Relaxed structures: Im-3m Li(100) on P4132 Mo3Al2C(100)

4 cells of Li(100) on 1 of Mo3Al2C(100), with [010] along [010]; the film is strained by −1.5% and −1.5% in the plane and +2.8% along its normal. The learned potential PET-MAD placed the film on the substrate, for up to three pairs of terminations. DFT then relaxed up to 6 Å on each side of the interface, with the rest of the substrate held and the rest of the film rigid, and the same atoms of each slab alone.

The interface (Al14C7Li28Mo21), relaxed in r2SCAN+rVV10:
70
Lattice="6.8465 0 0 0 6.8465 0 0 0 35.84" pbc="T T F"
Al 5.692 1.255 6.632
Mo 3.247 2.55 6.668
C 4.316 4.152 6.968
Al 0.597 3.223 7.226
Mo 1.369 0.498 7.354
Mo 5.711 5.453 7.584
Mo 2.709 4.857 8.173
Al 3.886 0.49 8.283
C 0.84 5.828 8.512
Mo 4.859 3.079 8.818
Al 2.159 2.248 9.135
Mo 6.521 0.754 9.296
Mo 0.316 4.384 9.88
Al 4.653 5.634 10.021
C 6.094 2.552 10.39
Mo 2.025 6.55 10.409
Al 2.97 3.92 10.815
Mo 4.305 1.396 10.983
Mo 0.875 2.063 11.597
Al 6.389 6.389 11.714
C 2.567 0.856 12.113
Mo 5.467 3.755 12.113
Al 1.249 4.687 12.52
Mo 3.781 6.004 12.659
Mo 3.09 2.589 13.317
Al 5.62 1.253 13.443
Mo 1.398 0.308 13.836
C 4.281 4.289 13.845
Al 0.481 2.941 14.222
Mo 6.009 5.483 14.369
Mo 2.524 4.798 14.998
Al 3.893 0.482 15.11
Mo 4.792 3.134 15.594
C 0.778 5.978 15.614
Al 2.161 2.21 15.958
Mo 6.586 0.971 16.087
Mo 0.226 4.106 16.622
Al 4.747 5.714 16.923
Mo 2.125 6.624 17.002
C 5.952 2.51 17.433
Mo 4.202 1.479 17.588
Al 2.839 3.989 17.674
Li 0.936 2.031 18.342
Li 6.548 6.556 18.643
Li 5.304 3.852 18.829
Li 3.57 6.205 19.535
Li 1.24 4.745 19.615
Li 2.858 2.18 20.009
Li 5.728 1.823 20.352
Li 5.811 5.462 21.264
Li 1.152 0.305 21.783
Li 3.776 3.809 22.132
Li 0.717 3.464 22.198
Li 4.033 0.488 22.337
Li 2.349 2.027 24.162
Li 5.772 2.027 24.162
Li 2.349 5.45 24.162
Li 5.772 5.45 24.162
Li 0.637 0.32 25.893
Li 4.06 0.32 25.893
Li 0.637 3.743 25.893
Li 4.06 3.743 25.893
Li 2.35 2.038 27.632
Li 5.773 2.038 27.632
Li 2.35 5.462 27.632
Li 5.773 5.462 27.632
Li 0.638 0.329 29.528
Li 4.061 0.329 29.528
Li 0.638 3.753 29.528
Li 4.061 3.753 29.528

The strained slab of Im-3m Li(100) alone (Li28), relaxed in r2SCAN+rVV10:
28
Lattice="6.8465 0 0 0 6.8465 0 0 0 24" pbc="T T F"
Li 2.095 2.973 6.347
Li 5.518 2.973 6.347
Li 2.095 6.396 6.347
Li 5.518 6.396 6.347
Li 0.384 1.26 8.271
Li 3.807 1.26 8.271
Li 0.384 4.683 8.271
Li 3.807 4.683 8.271
Li 2.095 2.969 10.104
Li 5.519 2.969 10.104
Li 2.095 6.392 10.104
Li 5.519 6.392 10.104
Li 0.384 1.255 12
Li 3.807 1.255 12
Li 0.384 4.678 12
Li 3.807 4.678 12
Li 2.095 2.971 13.732
Li 5.518 2.971 13.732
Li 2.095 6.394 13.732
Li 5.518 6.394 13.732
Li 0.385 1.266 15.47
Li 3.808 1.266 15.47
Li 0.385 4.689 15.47
Li 3.808 4.689 15.47
Li 2.096 2.98 17.366
Li 5.519 2.98 17.366
Li 2.096 6.403 17.366
Li 5.519 6.403 17.366

The interface (Al14C7Li28Mo21), relaxed in r2SCAN+rVV10:
70
Lattice="6.8465 0 0 0 6.8465 0 0 0 35.84" pbc="T T F"
Al 2.289 1.862 6.646
Mo 6.739 0.859 6.988
Al 4.651 5.839 7.336
Mo 0.247 4.286 7.482
C 5.948 2.663 7.748
Al 2.976 3.885 8.136
Mo 1.985 6.47 8.13
Mo 4.394 1.456 8.457
Mo 0.742 2.014 9.127
Al 6.348 6.327 9.226
C 2.567 0.933 9.571
Mo 5.465 3.733 9.606
Al 1.282 4.637 9.998
Mo 3.78 6.05 10.163
Mo 3.1 2.554 10.778
Al 5.604 1.244 10.931
Mo 1.384 0.321 11.31
C 4.258 4.28 11.287
Al 0.454 2.965 11.724
Mo 5.954 5.47 11.868
Mo 2.567 4.803 12.487
Al 3.881 0.457 12.612
C 0.848 6 13.035
Mo 4.782 3.119 13.064
Al 2.18 2.178 13.42
Mo 6.527 0.904 13.537
Mo 0.354 4.235 14.175
Al 4.649 5.613 14.345
C 6.01 2.541 14.747
Mo 1.99 6.556 14.734
Al 2.91 3.941 15.116
Mo 4.25 1.384 15.264
Mo 0.899 2.063 15.954
Al 6.357 6.378 16.032
Mo 5.381 3.745 16.348
C 2.659 0.912 16.495
Al 1.18 4.586 16.891
Mo 3.676 5.877 16.991
Mo 3.228 2.771 17.501
Mo 1.356 0.232 17.838
Al 5.612 1.249 17.785
C 4.316 4.4 18.22
Li 6.048 5.452 18.543
Li 0.683 2.849 18.775
Li 2.415 4.872 19.161
Li 3.471 0.841 19.638
Li 4.994 3.02 19.561
Li 4.326 5.201 20.349
Li 6.789 0.844 20.435
Li 0.389 4.767 21.035
Li 2.369 2.761 21.622
Li 2.231 6.523 22.124
Li 5.437 2.915 22.332
Li 5.352 6.522 22.52
Li 0.343 1.297 24.145
Li 3.766 1.297 24.145
Li 0.343 4.72 24.145
Li 3.766 4.72 24.145
Li 2.054 3.013 25.876
Li 5.477 3.013 25.876
Li 2.054 6.436 25.876
Li 5.477 6.436 25.876
Li 0.344 1.308 27.615
Li 3.767 1.308 27.615
Li 0.344 4.731 27.615
Li 3.767 4.731 27.615
Li 2.055 3.022 29.511
Li 5.478 3.022 29.511
Li 2.055 6.445 29.511
Li 5.478 6.445 29.511

The interface (Al14C7Li28Mo21), relaxed in r2SCAN+rVV10:
70
Lattice="6.8465 0 0 0 6.8465 0 0 0 35.84" pbc="T T F"
C 4.33 4.23 6.562
Al 0.253 2.833 6.75
Mo 1.5 0.388 6.772
Mo 5.888 5.295 7.024
Mo 2.732 4.867 7.523
Al 4.029 0.559 7.586
C 0.856 5.922 8.053
Mo 4.791 3.133 8.323
Al 2.182 2.234 8.463
Mo 6.521 0.841 8.63
Mo 0.34 4.337 9.274
Al 4.65 5.667 9.416
Mo 2.036 6.544 9.803
C 6.063 2.545 9.852
Al 2.956 3.916 10.206
Mo 4.283 1.361 10.394
Mo 0.88 2.046 10.998
Al 6.393 6.389 11.126
C 2.566 0.843 11.526
Mo 5.467 3.761 11.506
Al 1.254 4.678 11.912
Mo 3.755 5.991 12.037
Mo 3.092 2.592 12.703
Al 5.616 1.264 12.825
Mo 1.422 0.337 13.275
C 4.293 4.296 13.25
Al 0.478 2.966 13.61
Mo 6.037 5.483 13.758
Mo 2.541 4.771 14.421
Al 3.911 0.466 14.527
Mo 4.822 3.122 14.966
C 0.816 5.989 15.005
Al 2.231 2.207 15.312
Mo 6.518 0.916 15.436
Mo 0.322 4.16 16.1
Al 4.692 5.621 16.261
Mo 2.086 6.641 16.513
C 5.936 2.547 16.71
Mo 4.264 1.408 17.095
Al 2.838 3.893 17.145
Mo 0.88 1.887 17.599
Al 6.511 6.364 17.971
Li 5.427 3.745 18.305
Li 3.847 6.035 18.885
Li 1.156 4.467 19
Li 3.169 2.498 19.563
Li 1.635 0.332 19.815
Li 5.797 1.374 19.865
Li 5.965 5.225 20.747
Li 2.7 4.847 21.378
Li 0.83 2.795 21.742
Li 4.141 0.227 22.173
Li 4.586 3.11 22.292
Li 0.743 6.759 22.502
Li 2.555 1.593 24.262
Li 5.979 1.593 24.262
Li 2.555 5.016 24.262
Li 5.979 5.016 24.262
Li 0.843 3.309 25.994
Li 4.266 3.309 25.994
Li 0.843 6.732 25.994
Li 4.266 6.732 25.994
Li 2.556 1.604 27.733
Li 5.979 1.604 27.733
Li 2.556 5.027 27.733
Li 5.979 5.027 27.733
Li 0.844 3.318 29.628
Li 4.267 3.318 29.628
Li 0.844 6.741 29.628
Li 4.267 6.741 29.628
